Relaxed crystal structures

Sr2FeTcO6 (I4/m), relaxed in r2SCAN+U:
{"group": "I4/m", "cell": {"a": 5.535, "c": 7.92}, "sites": [["Sr", "4d", 0, 0.5, 0.25], ["Fe", "2a", 0, 0, 0], ["Tc", "2b", 0, 0, 0.5], ["O", "4e", 0, 0, 0.2538], ["O", "8h", 0.2844, 0.2234, 0]]}

Ba2FeRuO6 (P-6m2), relaxed in r2SCAN+U:
{"group": "P-6m2", "cell": {"a": 5.769, "c": 9.605}, "sites": [["Ba", "2g", 0, 0, 0.2199], ["Ba", "1c", "1/3", "2/3", 0], ["Ba", "1f", "2/3", "1/3", 0.5], ["Ru", "2h", "1/3", "2/3", 0.3587], ["Fe", "2i", "2/3", "1/3", 0.1333], ["O", "3k", 0.1864, 0.8136, 0.5], ["O", "3j", 0.821, 0.179, 0], ["O", "6n", 0.4971, 0.5029, 0.2542]]}

Ba2FeRuO6 (I4/mmm), relaxed in r2SCAN+U:
{"group": "I4/mmm", "cell": {"a": 5.672, "c": 16.116}, "sites": [["Ba", "4c", 0, 0.5, 0], ["Ba", "4d", 0, 0.5, 0.25], ["Fe", "4e", 0, 0, 0.1201], ["Ru", "4e", 0, 0, 0.374], ["O", "2a", 0, 0, 0], ["O", "2b", 0, 0, 0.5], ["O", "4e", 0, 0, 0.255], ["O", "16m", 0.2544, 0.2544, 0.1251]]}

Ba2FeTcO6 (P4/mmm), relaxed in r2SCAN+U:
{"group": "P4/mmm", "cell": {"a": 5.695, "c": 4.014}, "sites": [["Ba", "2e", 0, 0.5, 0.5], ["Fe", "1a", 0, 0, 0], ["Tc", "1c", 0.5, 0.5, 0], ["O", "1b", 0, 0, 0.5], ["O", "1d", 0.5, 0.5, 0.5], ["O", "4j", 0.2588, 0.2588, 0]]}

Ba2FeMoO6 (P4/mmm), relaxed in r2SCAN+U:
{"group": "P4/mmm", "cell": {"a": 5.731, "c": 4.022}, "sites": [["Ba", "2e", 0, 0.5, 0.5], ["Fe", "1a", 0, 0, 0], ["Mo", "1c", 0.5, 0.5, 0], ["O", "1b", 0, 0, 0.5], ["O", "1d", 0.5, 0.5, 0.5], ["O", "4j", 0.259, 0.259, 0]]}

Ra2FeRuO6 (P-6m2), relaxed in r2SCAN+U:
{"group": "P-6m2", "cell": {"a": 5.874, "c": 9.684}, "sites": [["Ra", "2g", 0, 0, 0.2266], ["Ra", "1c", "1/3", "2/3", 0], ["Ra", "1f", "2/3", "1/3", 0.5], ["Ru", "2h", "1/3", "2/3", 0.3586], ["Fe", "2i", "2/3", "1/3", 0.1325], ["O", "3k", 0.1894, 0.8106, 0.5], ["O", "3j", 0.8175, 0.1825, 0], ["O", "6n", 0.4959, 0.5041, 0.2552]]}

Ra2FeRuO6 (R-3m), relaxed in r2SCAN+U:
{"group": "R-3m", "cell": {"a": 5.851, "c": 28.85}, "sites": [["Ra", "6c", 0, 0, 0.1271], ["Ra", "6c", 0, 0, 0.2876], ["Fe", "3a", 0, 0, 0], ["Fe", "3b", 0, 0, 0.5], ["Ru", "6c", 0, 0, 0.4092], ["O", "18h", 0.4825, 0.5175, 0.1207], ["O", "18h", 0.4982, 0.5018, 0.2931]]}

Ra2FeRuO6 (P63mc), relaxed in r2SCAN+U:
{"group": "P6_3mc", "cell": {"a": 5.857, "c": 9.629}, "sites": [["Ra", "2a", 0, 0, 0], ["Ra", "2b", "1/3", "2/3", 0.2503], ["Ru", "2b", "1/3", "2/3", 0.6148], ["Fe", "2b", "1/3", "2/3", 0.8963], ["O", "6c", 0.1856, 0.8144, 0.7407], ["O", "6c", 0.4971, 0.5029, 0.4977]]}

Ra2FeRuO6 (R3m), relaxed in r2SCAN+U:
{"group": "R3m", "cell": {"a": 5.764, "c": 14.115}, "sites": [["Ra", "3a", 0, 0, 0], ["Ra", "3a", 0, 0, 0.5], ["Fe", "3a", 0, 0, 0.243], ["Ru", "3a", 0, 0, 0.7499], ["O", "9b", 0.1641, 0.8359, 0.8345], ["O", "9b", 0.1724, 0.8276, 0.3379]]}
